Relaxed structures: Fm-3m LiF(100) on Pm-3m ScF3(110)

6 cells of LiF(100) on 2 of ScF3(110), with [011] along [1-10]; the film is strained by +1.6% and −4.2% in the plane and +1.0% along its normal. The learned potential PET-MAD placed the film on the substrate, for up to three pairs of terminations. DFT then relaxed up to 6 Å on each side of the interface, with the rest of the substrate held and the rest of the film rigid, and the same atoms of each slab alone.

The interface (96 F, 54 Li and 14 Sc atoms), relaxed in r2SCAN+rVV10:
164
Lattice="0 5.7015 0 -8.0631 0 0 0 0 51.2" pbc="T T F"
F -4.032 0.717 6.821
F 0 0.717 6.821
Sc -8.058 0.013 8.509
Sc -4.026 0.013 8.509
F -6.043 5.467 8.538
F -2.011 5.467 8.538
F -4.032 4.084 9.74
F -0.001 4.084 9.74
F -8.062 1.382 9.913
F -4.03 1.382 9.913
Sc -8.06 2.854 11.3
F -6.045 2.851 11.325
Sc -4.029 2.854 11.3
F -2.013 2.851 11.325
F -4.032 1.425 12.716
F 0 1.425 12.716
F -4.032 4.276 12.716
F 0 4.276 12.716
F -6.047 0 14.142
Sc -4.032 0 14.142
F -2.016 0 14.142
Sc 0 0 14.142
F -4.032 1.425 15.567
F 0 1.425 15.567
F -4.032 4.276 15.567
F 0 4.276 15.567
F -6.047 2.851 16.992
Sc -4.032 2.851 16.992
F -2.016 2.851 16.992
Sc 0 2.851 16.992
F -4.032 1.425 18.418
F 0 1.425 18.418
F -4.032 4.276 18.418
F 0 4.276 18.418
F -6.047 0 19.843
Sc -4.032 0 19.843
F -2.016 0 19.843
Sc 0 0 19.843
F -4.032 1.425 21.268
F 0 1.425 21.268
F -4.032 4.276 21.268
F 0 4.276 21.268
Sc -8.061 2.839 22.698
Sc -4.032 2.839 22.698
F -2.016 2.785 22.689
F -6.047 2.992 22.745
F -4.167 1.15 23.812
F -7.928 1.151 23.814
F -3.865 4.061 24.31
F -0.165 4.061 24.308
F -2.017 0.308 25.413
Sc -8.036 0.051 25.455
Sc -4.058 0.053 25.453
F -6.046 5.186 25.601
F -7.568 1.68 26.339
F -4.528 1.684 26.334
F -3.454 5.29 27.52
F -0.577 5.271 27.507
Li -7.299 1.44 28.121
Li -4.806 1.44 28.115
Li -2.03 1.388 28.076
Li -2.018 4.032 28.11
Li -7.356 4.107 28.302
Li -4.747 4.113 28.304
F -3.34 2.694 28.379
F -0.707 2.685 28.38
F -6.052 2.802 28.43
F -6.051 5.617 28.372
F -2.022 1.21 30.227
F -2.022 4.216 30.24
F -7.423 1.287 30.338
F -4.684 1.288 30.339
Li -6.054 2.724 30.318
Li -3.36 2.715 30.259
Li -0.687 2.712 30.259
F -7.429 4.187 30.321
F -4.679 4.188 30.323
Li -6.053 5.61 30.261
Li -3.376 5.582 30.443
Li -0.668 5.58 30.444
Li -7.391 1.309 32.316
Li -4.719 1.31 32.316
Li -2.023 1.314 32.338
F -6.054 2.736 32.323
F -3.353 2.729 32.307
F -0.692 2.729 32.306
Li -2.023 4.142 32.329
Li -7.391 4.155 32.316
Li -4.718 4.155 32.316
F -6.054 5.582 32.336
F -3.356 5.58 32.348
F -0.689 5.58 32.347
F -7.398 1.306 34.332
F -4.711 1.306 34.332
F -2.023 1.306 34.332
Li -6.054 2.731 34.332
Li -3.367 2.731 34.332
Li -0.679 2.731 34.332
F -7.398 4.157 34.332
F -4.711 4.157 34.332
F -2.023 4.157 34.332
Li -6.054 5.582 34.332
Li -3.367 5.582 34.332
Li -0.679 5.582 34.332
Li -7.398 1.306 36.335
Li -4.711 1.306 36.335
Li -2.023 1.306 36.335
F -6.054 2.731 36.335
F -3.367 2.731 36.335
F -0.679 2.731 36.335
Li -7.398 4.157 36.335
Li -4.711 4.157 36.335
Li -2.023 4.157 36.335
F -6.054 5.582 36.335
F -3.367 5.582 36.335
F -0.679 5.582 36.335
F -7.398 1.306 38.337
F -4.711 1.306 38.337
F -2.023 1.306 38.337
Li -6.054 2.731 38.337
Li -3.367 2.731 38.337
Li -0.679 2.731 38.337
F -7.398 4.157 38.337
F -4.711 4.157 38.337
F -2.023 4.157 38.337
Li -6.054 5.582 38.337
Li -3.367 5.582 38.337
Li -0.679 5.582 38.337
Li -7.398 1.306 40.34
Li -4.711 1.306 40.34
Li -2.023 1.306 40.34
F -6.054 2.731 40.34
F -3.367 2.731 40.34
F -0.679 2.731 40.34
Li -7.398 4.157 40.34
Li -4.711 4.157 40.34
Li -2.023 4.157 40.34
F -6.054 5.582 40.34
F -3.367 5.582 40.34
F -0.679 5.582 40.34
F -7.395 1.306 42.344
F -4.707 1.306 42.344
F -2.02 1.306 42.344
F -7.395 4.156 42.344
F -4.707 4.156 42.344
F -2.02 4.156 42.344
Li -6.05 2.733 42.351
Li -3.362 2.733 42.351
Li -0.675 2.733 42.351
Li -6.05 5.583 42.351
Li -3.362 5.583 42.351
Li -0.675 5.583 42.351
Li -7.396 1.304 44.299
Li -4.708 1.304 44.299
Li -2.02 1.304 44.299
Li -7.396 4.155 44.299
Li -4.708 4.155 44.299
Li -2.02 4.155 44.299
F -6.05 2.731 44.382
F -3.362 2.731 44.382
F -0.674 2.731 44.382
F -6.05 5.582 44.382
F -3.362 5.582 44.382
F -0.674 5.582 44.382

The strained slab of Fm-3m LiF(100) alone (54 F and 54 Li atoms), relaxed in r2SCAN+rVV10:
108
Lattice="0 5.7015 0 -8.0631 0 0 0 0 30.24" pbc="T T F"
Li -7.397 1.311 7.145
Li -4.709 1.311 7.145
Li -2.022 1.311 7.145
F -6.053 2.738 7.086
F -3.365 2.738 7.086
F -0.677 2.738 7.086
Li -7.397 4.162 7.145
Li -4.709 4.162 7.145
Li -2.022 4.162 7.145
F -6.053 5.588 7.086
F -3.365 5.588 7.086
F -0.677 5.588 7.086
F -7.397 1.312 9.114
F -4.709 1.312 9.114
F -2.022 1.312 9.114
Li -6.054 2.737 9.101
Li -3.367 2.737 9.101
Li -0.679 2.737 9.101
F -7.397 4.163 9.114
F -4.709 4.163 9.114
F -2.022 4.163 9.114
Li -6.054 5.588 9.101
Li -3.367 5.588 9.101
Li -0.679 5.588 9.101
Li -7.399 1.312 11.114
Li -4.712 1.312 11.114
Li -2.024 1.312 11.114
F -6.054 2.738 11.113
F -3.367 2.738 11.113
F -0.679 2.738 11.113
Li -7.399 4.163 11.114
Li -4.712 4.163 11.114
Li -2.024 4.163 11.114
F -6.054 5.589 11.113
F -3.367 5.589 11.113
F -0.679 5.589 11.113
F -7.399 1.313 13.119
F -4.712 1.313 13.119
F -2.024 1.313 13.119
Li -6.056 2.739 13.119
Li -3.368 2.739 13.119
Li -0.68 2.739 13.119
F -7.399 4.164 13.119
F -4.712 4.164 13.119
F -2.024 4.164 13.119
Li -6.056 5.589 13.119
Li -3.368 5.589 13.119
Li -0.68 5.589 13.119
Li -7.399 1.313 15.121
Li -4.712 1.313 15.121
Li -2.024 1.313 15.121
F -6.056 2.739 15.121
F -3.368 2.739 15.121
F -0.68 2.739 15.121
Li -7.399 4.164 15.121
Li -4.712 4.164 15.121
Li -2.024 4.164 15.121
F -6.056 5.589 15.121
F -3.368 5.589 15.121
F -0.68 5.589 15.121
F -7.399 1.313 17.124
F -4.712 1.313 17.124
F -2.024 1.313 17.124
Li -6.056 2.739 17.124
Li -3.368 2.739 17.124
Li -0.68 2.739 17.124
F -7.399 4.164 17.124
F -4.712 4.164 17.124
F -2.024 4.164 17.124
Li -6.056 5.589 17.124
Li -3.368 5.589 17.124
Li -0.68 5.589 17.124
Li -7.399 1.313 19.126
Li -4.712 1.313 19.126
Li -2.024 1.313 19.126
F -6.056 2.739 19.126
F -3.368 2.739 19.126
F -0.68 2.739 19.126
Li -7.399 4.164 19.126
Li -4.712 4.164 19.126
Li -2.024 4.164 19.126
F -6.056 5.589 19.126
F -3.368 5.589 19.126
F -0.68 5.589 19.126
F -7.396 1.313 21.131
F -4.708 1.313 21.131
F -2.021 1.313 21.131
Li -6.051 2.74 21.138
Li -3.364 2.74 21.138
Li -0.676 2.74 21.138
F -7.396 4.164 21.131
F -4.708 4.164 21.131
F -2.021 4.164 21.131
Li -6.051 5.591 21.138
Li -3.364 5.591 21.138
Li -0.676 5.591 21.138
Li -7.397 1.311 23.086
Li -4.709 1.311 23.086
Li -2.021 1.311 23.086
Li -7.397 4.162 23.086
Li -4.709 4.162 23.086
Li -2.021 4.162 23.086
F -6.051 2.738 23.169
F -3.363 2.738 23.169
F -0.675 2.738 23.169
F -6.051 5.589 23.169
F -3.363 5.589 23.169
F -0.675 5.589 23.169
